Crystal record: RuAlCl6 (R-3m)

This crystal was modelled from OsTlCl6 (R-3m; itself a constructed crystal) by replacing Tl by Al, then replacing Os by Ru.

Method
r2SCAN+rVV10: meta-GGA DFT (our DFT code), gave the structure
HSE06: hybrid DFT (VASP), at the r2SCAN+rVV10 geometry
rVV10: plane-wave DFT (our DFT code), relaxed for itself

Computing times, on virtual CPUs of a shared Intel Xeon server
Method | k-points | One run
r2SCAN+rVV10 (our DFT code) | 3×3×3 | 96 s on 2 CPUs
rVV10 (our DFT code) | 3×3×3 | 73 s on 2 CPUs
r2SCAN (VASP) | 3×3×3 | not given
mBEEF (VASP) | 3×3×3 | not given
HSE06 (VASP) | 2×2×2 | not given
PBEsol+DMFT (w2dynamics) | 6×6×6 | not given
One run is the wall time to compute the 16-atom cell from scratch, at fixed geometry with those k-points, plus any analysis of its bands, orbitals and charges, which differs between methods. DMFT's k-points and times are for primitive cells, which can have fewer atoms, and one run covers its bands and all the iterations of its loop.

Bulk RuAlCl6 was computed with one antiparallel order, which can lower its symmetry. At its relaxed geometry under rVV10, the parallel order ends about 25 meV per magnetic atom lower, so the moment, gap and stability given are not the ground state's.

Properties
Method | Band gap (eV) | Formation energy (eV/atom) | Volume per atom (Å³)
r2SCAN+rVV10 | 0.00 | −1.220 | 30.16
HSE06 | 2.22 | n/a | n/a
rVV10 | 0.00 | −1.116 | 30.14

It has no band gap in r2SCAN+rVV10. Local-orbital LDA in the program SIESTA disagrees on the volume per atom, giving 27.40 Å³. The hybrid B3PW91 in the program VASP has no result, as it ends with partly filled bands, in which exact exchange at long range can trap a run. Dynamical mean-field theory (PBEsol+DMFT in w2dynamics; U = 4.8 eV and J = 0.62 eV on Ru d; a static U of 4 eV on Cl p) describes the paramagnet at 600 K. Such results depend on U and J, and a gap is typically 0.6 eV off. The paramagnet is an insulator, whose states are 77% Ru d just below the gap and 84% just above. It has a gap of about 0.6 eV and unscreened d moments of up to 0.9 μB.

Stability
At 0 K, r2SCAN+rVV10 finds it unstable in this magnetic order.

Structure
The crystal is trigonal, R-3m (No. 166, hexagonal axes), with a = 11.893 Å, c = 5.910 Å. Its sites are Cl 18h (0.1766, 0.0883, 0.246); Ru 3b (0, 0, 1/2); Al 3a (0, 0, 0).